Relaxed surfaces of PtNi5Zn2 (I4/mmm)

Miller indices refer to the conventional cell with roughly a = 5.2 Å, c = 7.5 Å. A slab's termination, or an adsorbate's site, needn't be the most stable one. Unless it was free, the lattice is the bulk crystal's, which may come from another functional.

A (101) slab (15 Ni, 3 Pt and 6 Zn atoms, net moment 8.6 μB), relaxed in r2SCAN+rVV10 with the first 8 atoms held:
24
Lattice="5.0608 0 0 -2.5304 4.4353 0 0 0 24.611" pbc="T T F"
Zn 0 1.548 11.266
Pt 2.53 1.548 11.266
Ni -1.265 3.766 11.266
Ni 1.265 3.766 11.266
Ni 0 0.104 13.345
Zn 2.53 0.104 13.345
Ni -1.265 2.322 13.345
Ni 1.265 2.322 13.345
Pt 0 0.037 7.104
Zn 2.53 0.043 7.055
Ni -1.252 2.257 7.221
Ni 1.252 2.257 7.221
Ni 1.274 0.785 9.18
Ni 3.787 0.785 9.18
Ni 0 3.033 9.207
Zn 2.53 3.031 9.217
Ni 1.252 0.869 15.414
Ni 3.808 0.869 15.414
Pt 0 3.07 15.441
Zn 2.53 3.094 15.373
Ni 2.53 1.648 17.381
Ni -1.3 3.918 17.44
Ni 1.3 3.918 17.44
Zn 0 1.649 17.604

A (001) slab (15 Ni, 3 Pt and 6 Zn atoms, net moment 9.1 μB), relaxed in r2SCAN+rVV10 with the first 8 atoms held:
24
Lattice="5.0608 0 0 0 5.0608 0 0 0 23.3267" pbc="T T F"
Ni 1.265 1.265 10.753
Ni 3.796 1.265 10.753
Ni 1.265 3.796 10.753
Ni 3.796 3.796 10.753
Pt 0 0 12.574
Zn 2.53 0 12.574
Zn 0 2.53 12.574
Ni 2.53 2.53 12.574
Ni 1.188 1.188 7.172
Ni 3.873 1.188 7.172
Ni 1.188 3.873 7.172
Ni 3.873 3.873 7.172
Pt 2.53 2.53 8.846
Ni 0 0 8.948
Zn 2.53 0 8.988
Zn 0 2.53 8.988
Ni 1.278 1.278 14.399
Ni 3.783 1.278 14.399
Ni 1.278 3.783 14.399
Ni 3.783 3.783 14.399
Ni 0 0 15.996
Zn 2.53 0 16.249
Zn 0 2.53 16.249
Pt 2.53 2.53 16.236

A (110) slab (15 Ni, 3 Pt and 6 Zn atoms, net moment 9 μB), relaxed in r2SCAN+rVV10 with the first 8 atoms held:
24
Lattice="5.1064 0 0 -0.0907 5.1056 0 0 0 23.1663" pbc="T T F"
Zn 1.254 1.276 10.689
Ni 3.807 1.276 10.689
Ni 1.209 3.829 10.689
Zn 3.762 3.829 10.689
Pt 0 0 12.478
Ni 2.553 0 12.478
Ni -0.045 2.553 12.478
Ni 2.508 2.553 12.478
Zn 1.236 1.258 7.068
Zn 3.78 3.848 7.068
Ni 3.893 1.192 7.244
Ni 1.122 3.914 7.244
Ni 0 0 8.938
Ni 2.553 0 8.898
Ni -0.045 2.553 8.898
Pt 2.508 2.553 8.851
Zn 1.276 1.299 14.247
Zn 3.74 3.807 14.247
Ni 3.807 1.277 14.306
Ni 1.209 3.829 14.306
Ni 0 0 15.95
Ni 2.553 0 15.988
Ni -0.045 2.553 15.988
Pt 2.508 2.553 16.095

A (100) slab (25 Ni, 5 Pt and 10 Zn atoms, net moment 14.8 μB), relaxed in r2SCAN+rVV10:
40
Lattice="5.0608 0 0 0 7.2854 0 0 0 26.872" pbc="T T F"
Ni 1.311 1.922 7.383
Ni 3.75 1.922 7.383
Zn 2.53 3.848 8.263
Zn 2.53 7.168 8.31
Pt 0 7.259 8.334
Ni 0 3.642 8.484
Ni 1.257 5.471 9.628
Ni 3.804 5.471 9.628
Ni 1.274 1.776 9.673
Ni 3.787 1.776 9.673
Zn 0 3.64 10.949
Pt 2.53 3.62 10.876
Zn 0 7.251 10.904
Ni 2.53 7.269 10.917
Ni 1.273 1.804 12.173
Ni 3.788 1.804 12.173
Ni 1.27 5.446 12.171
Ni 3.791 5.446 12.171
Ni 0 3.616 13.436
Zn 2.53 3.63 13.436
Pt 0 7.272 13.436
Zn 2.53 7.264 13.436
Ni 1.273 1.804 14.699
Ni 3.788 1.804 14.699
Ni 1.27 5.446 14.701
Ni 3.791 5.446 14.701
Zn 0 3.64 15.923
Pt 2.53 3.62 15.996
Zn 0 7.251 15.968
Ni 2.53 7.269 15.955
Ni 1.274 1.776 17.199
Ni 3.787 1.776 17.199
Ni 1.257 5.471 17.244
Ni 3.804 5.471 17.244
Ni 0 3.642 18.388
Pt 0 7.259 18.538
Zn 2.53 3.848 18.609
Zn 2.53 7.168 18.562
Ni 1.311 1.922 19.489
Ni 3.75 1.922 19.489
